Relaxed structures from a DFT study of EtOH adsorbed on fluorinated monoclinic ZrO2(-111), with 18.0 F per nm²

They can include metastable forms and reference structures, such as a clean host or a free molecule. Learned potentials proposed many of the starting structures, and made any amorphous part.

A slab (C2F48H6O49Zr36), relaxed in r2SCAN+rVV10 with the first 48 atoms held:
141
Lattice="11.9703 0 0 -4.9808 11.1149 0 0 0 32" pbc="T T F"
F 9.416 1.998 5.005
F 3.769 5.708 5.004
F -1.879 9.416 5
F 6.556 1.361 5.582
F 0.907 5.067 5.582
F 7.224 8.771 5.582
F 2.499 2.95 5.812
F 8.819 6.657 5.812
F 3.168 10.36 5.813
F -0.054 2.424 5.918
F 6.268 6.127 5.92
F 0.618 9.832 5.919
F 1.662 0.015 6.116
F 7.983 3.722 6.116
F 2.332 7.427 6.116
F 10.669 0.321 6.457
F 5.018 4.027 6.457
F -0.633 7.733 6.457
Zr 9.733 2.516 6.792
Zr 4.082 6.221 6.792
Zr -1.568 9.925 6.79
O 4.276 0.652 6.855
O -1.375 4.358 6.854
O 4.945 8.062 6.856
Zr 6.382 0.217 7.083
Zr 0.731 3.923 7.081
Zr 7.05 7.628 7.082
Zr 3.832 2.529 7.253
Zr -1.818 6.235 7.253
Zr 4.502 9.94 7.253
F 8.421 0.907 7.529
F 2.77 4.612 7.528
F -2.88 8.319 7.529
Zr 0.495 0.382 7.725
Zr 6.815 4.087 7.724
Zr 1.165 7.793 7.724
F 1.828 2.098 7.913
F 8.149 5.802 7.914
F 2.499 9.507 7.915
O 5.924 2.207 7.965
O 0.273 5.912 7.965
O 6.593 9.617 7.966
O -0.662 2.122 8.224
O 5.658 5.827 8.225
O 0.008 9.533 8.225
O 8.57 3.279 8.473
O 2.92 6.984 8.473
O -2.73 10.69 8.473
O 3.852 2.957 9.202
O -1.795 6.676 9.19
O 4.519 10.374 9.217
O 6.671 0.248 9.55
O 1.009 3.946 9.515
O 7.319 7.66 9.519
O 0.221 0.291 9.845
O 6.549 3.988 9.841
O 0.896 7.702 9.841
Zr 5.543 2.027 10.149
Zr -0.087 5.724 10.122
Zr 6.213 9.443 10.167
O 4.248 0.464 10.309
Zr -0.279 2.366 10.333
O -1.406 4.17 10.289
Zr 6.035 6.069 10.318
O 4.921 7.869 10.326
Zr 0.399 9.785 10.351
Zr 8.618 3.545 10.518
O 4.066 5.44 10.535
Zr 2.952 7.239 10.539
Zr -2.692 10.949 10.544
O 9.719 1.738 10.567
O -1.565 9.149 10.578
Zr -2.873 7.592 10.733
Zr 8.455 0.149 10.795
Zr 2.792 3.878 10.764
O 1.786 1.904 11.027
O 8.097 5.616 11.018
O 2.457 9.308 11.053
O 7.326 1.959 11.41
O 1.662 5.657 11.373
O -3.969 9.375 11.369
O 4.505 2.951 11.704
O -1.185 6.618 11.666
O 5.136 10.32 11.753
O -0.237 2.68 12.384
O 6.042 6.263 12.392
O 0.461 10.119 12.412
O 8.935 3.78 12.645
O 3.3 7.429 12.634
O 2.639 0.077 12.672
O 2.391 3.699 12.908
O -3.247 7.391 12.876
F 0.806 7.545 12.937
F 0.166 0.12 12.984
O 3.074 11.08 12.988
Zr 1.496 1.831 13.122
Zr 7.817 5.533 13.122
F 6.482 3.781 13.211
Zr 2.183 9.206 13.157
F -0.113 5.004 13.351
F 6.298 8.639 13.364
F 5.554 1.396 13.498
Zr 7.703 2 13.608
Zr -1.181 7.07 13.613
Zr 4.423 3.389 13.727
O 9.75 1.577 13.815
Zr 1.931 5.727 13.755
Zr -3.636 9.385 13.773
Zr 5.225 10.776 13.79
O -1.522 8.971 13.911
O 3.999 5.304 14.018
Zr -1.401 3.42 14.108
Zr 4.915 7.088 14.063
Zr -0.717 10.835 14.126
F 4.045 9.142 14.309
F 3.225 1.845 14.437
F -2.362 5.551 14.411
F 0.305 2.151 14.744
F 6.704 5.979 14.749
F 1.054 9.648 14.777
F 2.618 7.274 14.92
F 8.473 3.398 14.966
F -2.785 10.79 15.024
F 0.139 6.671 15.062
F 6.742 10.229 15.056
F 7.308 1.127 15.303
F 1.758 4.567 15.26
F -3.659 8.174 15.262
F 5.349 3.213 15.396
O 9.516 0.015 15.909
F 4.593 0.199 15.924
F -1.065 3.883 15.907
F 5.134 7.512 15.907
H 8.676 0.517 15.962
H 3.015 9.005 16.795
H 5.433 9.593 16.93
C 4.676 10.342 17.139
C 3.358 9.727 17.535
H 2.586 10.488 17.675
H 5.053 11.031 17.896
H 3.484 9.199 18.481

A slab (C2F48H6O49Zr36), relaxed in r2SCAN+rVV10 with the first 48 atoms held:
141
Lattice="11.9703 0 0 -4.9808 11.1149 0 0 0 32" pbc="T T F"
F 9.416 1.998 5.005
F 3.769 5.708 5.004
F -1.879 9.416 5
F 6.556 1.361 5.582
F 0.907 5.067 5.582
F 7.224 8.771 5.582
F 2.499 2.95 5.812
F 8.819 6.657 5.812
F 3.168 10.36 5.813
F -0.054 2.424 5.918
F 6.268 6.127 5.92
F 0.618 9.832 5.919
F 1.662 0.015 6.116
F 7.983 3.722 6.116
F 2.332 7.427 6.116
F 10.669 0.321 6.457
F 5.018 4.027 6.457
F -0.633 7.733 6.457
Zr 9.733 2.516 6.792
Zr 4.082 6.221 6.792
Zr -1.568 9.925 6.79
O 4.276 0.652 6.855
O -1.375 4.358 6.854
O 4.945 8.062 6.856
Zr 6.382 0.217 7.083
Zr 0.731 3.923 7.081
Zr 7.05 7.628 7.082
Zr 3.832 2.529 7.253
Zr -1.818 6.235 7.253
Zr 4.502 9.94 7.253
F 8.421 0.907 7.529
F 2.77 4.612 7.528
F -2.88 8.319 7.529
Zr 0.495 0.382 7.725
Zr 6.815 4.087 7.724
Zr 1.165 7.793 7.724
F 1.828 2.098 7.913
F 8.149 5.802 7.914
F 2.499 9.507 7.915
O 5.924 2.207 7.965
O 0.273 5.912 7.965
O 6.593 9.617 7.966
O -0.662 2.122 8.224
O 5.658 5.827 8.225
O 0.008 9.533 8.225
O 8.57 3.279 8.473
O 2.92 6.984 8.473
O -2.73 10.69 8.473
O 3.852 2.957 9.202
O -1.795 6.676 9.191
O 4.519 10.374 9.216
O 6.67 0.249 9.549
O 1.009 3.946 9.516
O 7.32 7.659 9.519
O 0.221 0.291 9.845
O 6.549 3.988 9.841
O 0.895 7.702 9.841
Zr 5.542 2.027 10.148
Zr -0.086 5.724 10.123
Zr 6.214 9.442 10.167
O 4.247 0.464 10.309
Zr -0.279 2.366 10.333
O -1.405 4.17 10.29
Zr 6.035 6.069 10.319
O 4.921 7.869 10.324
Zr 0.398 9.785 10.35
Zr 8.618 3.546 10.518
O 4.066 5.441 10.536
Zr 2.952 7.239 10.54
Zr -2.692 10.949 10.544
O 9.719 1.738 10.567
O -1.565 9.149 10.578
Zr -2.873 7.591 10.733
Zr 8.455 0.15 10.793
Zr 2.792 3.878 10.765
O 1.785 1.903 11.028
O 8.097 5.615 11.019
O 2.456 9.309 11.051
O 7.326 1.96 11.409
O 1.663 5.658 11.373
O -3.969 9.374 11.37
O 4.504 2.951 11.704
O -1.184 6.619 11.667
O 5.135 10.319 11.751
O -0.238 2.678 12.384
O 6.043 6.265 12.393
O 0.46 10.117 12.412
O 8.935 3.778 12.645
O 3.301 7.433 12.634
O 2.639 0.076 12.672
O 2.391 3.698 12.908
O -3.247 7.391 12.878
F 0.807 7.545 12.94
F 0.167 0.119 12.984
O 3.074 11.081 12.985
Zr 1.496 1.83 13.122
Zr 7.817 5.533 13.124
F 6.481 3.781 13.208
Zr 2.183 9.207 13.155
F -0.113 5.002 13.353
F 6.295 8.64 13.365
F 5.555 1.395 13.498
Zr 7.703 2.001 13.606
Zr -1.18 7.069 13.614
Zr 4.423 3.389 13.726
O 9.749 1.576 13.82
Zr 1.932 5.726 13.758
Zr -3.637 9.384 13.774
Zr 5.224 10.774 13.787
O -1.522 8.97 13.915
O 4 5.303 14.015
Zr -1.401 3.419 14.109
Zr 4.913 7.089 14.068
Zr -0.718 10.835 14.125
F 4.039 9.146 14.316
F 3.225 1.844 14.437
F -2.361 5.551 14.412
F 0.306 2.152 14.745
F 6.704 5.976 14.75
F 1.06 9.652 14.777
F 2.627 7.268 14.925
F 8.469 3.399 14.965
F -2.787 10.791 15.024
F 0.142 6.669 15.063
F 6.74 10.23 15.057
F 7.306 1.127 15.303
F 1.761 4.565 15.262
F -3.662 8.174 15.263
F 5.351 3.212 15.395
O 9.508 0.015 15.904
F 4.59 0.198 15.923
H 8.667 0.518 15.94
F -1.069 3.88 15.91
F 5.142 7.513 15.907
H 3.803 9.499 16.975
H 5.549 9.778 17.049
C 4.577 10.262 17.083
H 8.397 0.482 18.317
C 4.388 11.099 18.32
H 10.152 0.739 18.403
H 4.431 10.456 19.2

A slab (C2F48H6O49Zr36), relaxed in r2SCAN+rVV10 with the first 48 atoms held:
141
Lattice="11.9703 0 0 -4.9808 11.1149 0 0 0 32" pbc="T T F"
F 9.416 1.998 5.005
F 3.769 5.708 5.004
F -1.879 9.416 5
F 6.556 1.361 5.582
F 0.907 5.067 5.582
F 7.224 8.771 5.582
F 2.499 2.95 5.812
F 8.819 6.657 5.812
F 3.168 10.36 5.813
F -0.054 2.424 5.918
F 6.268 6.127 5.92
F 0.618 9.832 5.919
F 1.662 0.015 6.116
F 7.983 3.722 6.116
F 2.332 7.427 6.116
F 10.669 0.321 6.457
F 5.018 4.027 6.457
F -0.633 7.733 6.457
Zr 9.733 2.516 6.792
Zr 4.082 6.221 6.792
Zr -1.568 9.925 6.79
O 4.276 0.652 6.855
O -1.375 4.358 6.854
O 4.945 8.062 6.856
Zr 6.382 0.217 7.083
Zr 0.731 3.923 7.081
Zr 7.05 7.628 7.082
Zr 3.832 2.529 7.253
Zr -1.818 6.235 7.253
Zr 4.502 9.94 7.253
F 8.421 0.907 7.529
F 2.77 4.612 7.528
F -2.88 8.319 7.529
Zr 0.495 0.382 7.725
Zr 6.815 4.087 7.724
Zr 1.165 7.793 7.724
F 1.828 2.098 7.913
F 8.149 5.802 7.914
F 2.499 9.507 7.915
O 5.924 2.207 7.965
O 0.273 5.912 7.965
O 6.593 9.617 7.966
O -0.662 2.122 8.224
O 5.658 5.827 8.225
O 0.008 9.533 8.225
O 8.57 3.279 8.473
O 2.92 6.984 8.473
O -2.73 10.69 8.473
O 3.852 2.958 9.202
O -1.795 6.676 9.191
O 4.519 10.374 9.216
O 6.67 0.249 9.548
O 1.009 3.946 9.516
O 7.32 7.659 9.519
O 0.22 0.291 9.845
O 6.549 3.988 9.841
O 0.895 7.702 9.841
Zr 5.543 2.027 10.148
Zr -0.086 5.724 10.122
Zr 6.214 9.442 10.166
O 4.247 0.464 10.308
Zr -0.279 2.366 10.333
O -1.405 4.17 10.29
Zr 6.035 6.069 10.319
O 4.921 7.869 10.324
Zr 0.398 9.785 10.349
Zr 8.618 3.546 10.518
O 4.066 5.441 10.536
Zr 2.952 7.239 10.54
Zr -2.692 10.949 10.544
O 9.719 1.738 10.567
O -1.565 9.149 10.577
Zr -2.873 7.591 10.733
Zr 8.455 0.15 10.792
Zr 2.792 3.878 10.764
O 1.785 1.903 11.027
O 8.097 5.615 11.019
O 2.456 9.309 11.05
O 7.326 1.96 11.409
O 1.663 5.658 11.373
O -3.969 9.374 11.37
O 4.503 2.95 11.703
O -1.184 6.619 11.668
O 5.135 10.319 11.75
O -0.237 2.678 12.384
O 6.043 6.266 12.393
O 0.46 10.117 12.411
O 8.935 3.778 12.645
O 3.301 7.434 12.635
O 2.639 0.076 12.672
O 2.391 3.698 12.908
O -3.247 7.391 12.878
F 0.807 7.545 12.941
F 0.167 0.119 12.983
O 3.074 11.082 12.984
Zr 1.496 1.83 13.122
Zr 7.816 5.534 13.124
F 6.481 3.781 13.206
Zr 2.183 9.208 13.154
F -0.113 5.002 13.352
F 6.294 8.64 13.365
F 5.555 1.394 13.497
Zr 7.703 2.001 13.605
Zr -1.18 7.069 13.614
Zr 4.423 3.388 13.726
O 9.749 1.576 13.818
Zr 1.932 5.726 13.758
Zr -3.637 9.384 13.773
Zr 5.224 10.774 13.785
O -1.522 8.97 13.915
O 4.001 5.303 14.014
Zr -1.402 3.419 14.109
Zr 4.912 7.09 14.069
Zr -0.718 10.834 14.124
F 4.038 9.147 14.317
F 3.226 1.844 14.437
F -2.361 5.551 14.412
F 0.305 2.151 14.745
F 6.702 5.975 14.751
F 1.06 9.651 14.777
F 2.63 7.264 14.927
F 8.469 3.399 14.964
F -2.787 10.791 15.023
F 0.143 6.669 15.062
F 6.74 10.23 15.056
F 7.307 1.125 15.302
F 1.76 4.563 15.262
F -3.663 8.174 15.263
F 5.354 3.211 15.393
O 9.51 0.018 15.904
F 4.59 0.198 15.923
H 8.668 0.519 15.938
F -1.07 3.877 15.91
F 5.144 7.517 15.907
H 3.804 9.521 17.002
H 5.554 9.783 17.048
C 4.587 10.277 17.09
C 9.405 0.015 18.321
H 8.438 0.523 18.323
H 10.196 0.762 18.384
H 4.471 10.496 19.207

A slab (C2F48H6O49Zr36), relaxed in r2SCAN+rVV10 with the first 48 atoms held:
141
Lattice="11.9703 0 0 -4.9808 11.1149 0 0 0 32" pbc="T T F"
F 9.416 1.998 5.005
F 3.769 5.708 5.004
F -1.879 9.416 5
F 6.556 1.361 5.582
F 0.907 5.067 5.582
F 7.224 8.771 5.582
F 2.499 2.95 5.812
F 8.819 6.657 5.812
F 3.168 10.36 5.813
F -0.054 2.424 5.918
F 6.268 6.127 5.92
F 0.618 9.832 5.919
F 1.662 0.015 6.116
F 7.983 3.722 6.116
F 2.332 7.427 6.116
F 10.669 0.321 6.457
F 5.018 4.027 6.457
F -0.633 7.733 6.457
Zr 9.733 2.516 6.792
Zr 4.082 6.221 6.792
Zr -1.568 9.925 6.79
O 4.276 0.652 6.855
O -1.375 4.358 6.854
O 4.945 8.062 6.856
Zr 6.382 0.217 7.083
Zr 0.731 3.923 7.081
Zr 7.05 7.628 7.082
Zr 3.832 2.529 7.253
Zr -1.818 6.235 7.253
Zr 4.502 9.94 7.253
F 8.421 0.907 7.529
F 2.77 4.612 7.528
F -2.88 8.319 7.529
Zr 0.495 0.382 7.725
Zr 6.815 4.087 7.724
Zr 1.165 7.793 7.724
F 1.828 2.098 7.913
F 8.149 5.802 7.914
F 2.499 9.507 7.915
O 5.924 2.207 7.965
O 0.273 5.912 7.965
O 6.593 9.617 7.966
O -0.662 2.122 8.224
O 5.658 5.827 8.225
O 0.008 9.533 8.225
O 8.57 3.279 8.473
O 2.92 6.984 8.473
O -2.73 10.69 8.473
O 3.852 2.957 9.203
O -1.795 6.676 9.191
O 4.519 10.375 9.216
O 6.671 0.249 9.549
O 1.009 3.945 9.516
O 7.319 7.66 9.518
O 0.221 0.291 9.845
O 6.549 3.988 9.841
O 0.895 7.702 9.841
Zr 5.543 2.027 10.148
Zr -0.086 5.724 10.123
Zr 6.213 9.442 10.165
O 4.247 0.464 10.308
Zr -0.279 2.366 10.333
O -1.406 4.171 10.289
Zr 6.034 6.07 10.319
O 4.921 7.869 10.323
Zr 0.398 9.785 10.35
Zr 8.618 3.546 10.519
O 4.066 5.44 10.536
Zr 2.952 7.239 10.54
Zr -2.691 10.948 10.543
O 9.719 1.739 10.566
O -1.565 9.149 10.577
Zr -2.873 7.591 10.733
Zr 8.455 0.151 10.792
Zr 2.792 3.878 10.764
O 1.787 1.903 11.027
O 8.095 5.617 11.018
O 2.456 9.309 11.05
O 7.327 1.96 11.41
O 1.662 5.657 11.373
O -3.969 9.373 11.369
O 4.505 2.95 11.704
O -1.184 6.619 11.668
O 5.135 10.318 11.748
O -0.232 2.685 12.383
O 6.04 6.269 12.394
O 0.459 10.117 12.41
O 8.934 3.786 12.646
O 3.299 7.431 12.635
O 2.638 0.074 12.673
O 2.393 3.699 12.908
O -3.247 7.391 12.877
F 0.807 7.543 12.941
F 0.166 0.122 12.971
O 3.073 11.079 12.981
Zr 1.498 1.831 13.121
Zr 7.813 5.538 13.124
F 6.483 3.781 13.209
Zr 2.182 9.207 13.154
F -0.114 5.004 13.354
F 6.293 8.643 13.366
F 5.557 1.392 13.499
Zr 7.702 1.997 13.61
Zr -1.18 7.067 13.615
Zr 4.426 3.388 13.726
O 9.75 1.578 13.786
Zr 1.934 5.724 13.759
Zr -3.635 9.386 13.767
Zr 5.225 10.776 13.78
O -1.522 8.968 13.913
O 4.003 5.302 14.021
Zr -1.402 3.418 14.102
Zr 4.91 7.093 14.073
Zr -0.717 10.832 14.126
F 4.036 9.149 14.309
F 3.226 1.845 14.437
F -2.363 5.55 14.416
F 0.3 2.137 14.743
F 6.698 5.976 14.753
F 1.053 9.645 14.775
F 2.637 7.259 14.929
F 8.477 3.384 14.97
F 6.748 10.241 15.047
F -2.784 10.789 15.025
F 0.145 6.669 15.063
F 7.324 1.104 15.3
F 1.757 4.558 15.26
F -3.665 8.178 15.26
F 5.361 3.204 15.392
O 9.538 0.022 15.901
F 4.592 0.201 15.922
F -1.069 3.863 15.908
F 5.157 7.55 15.904
H 8.686 0.494 15.988
H 5.439 9.612 16.964
C 4.953 10.557 17.189
H -0.225 0.587 17.338
H 4.031 10.352 17.735
C 10.84 0.401 17.916
H 10.341 1.353 18.104
H 6.147 11.084 18.876
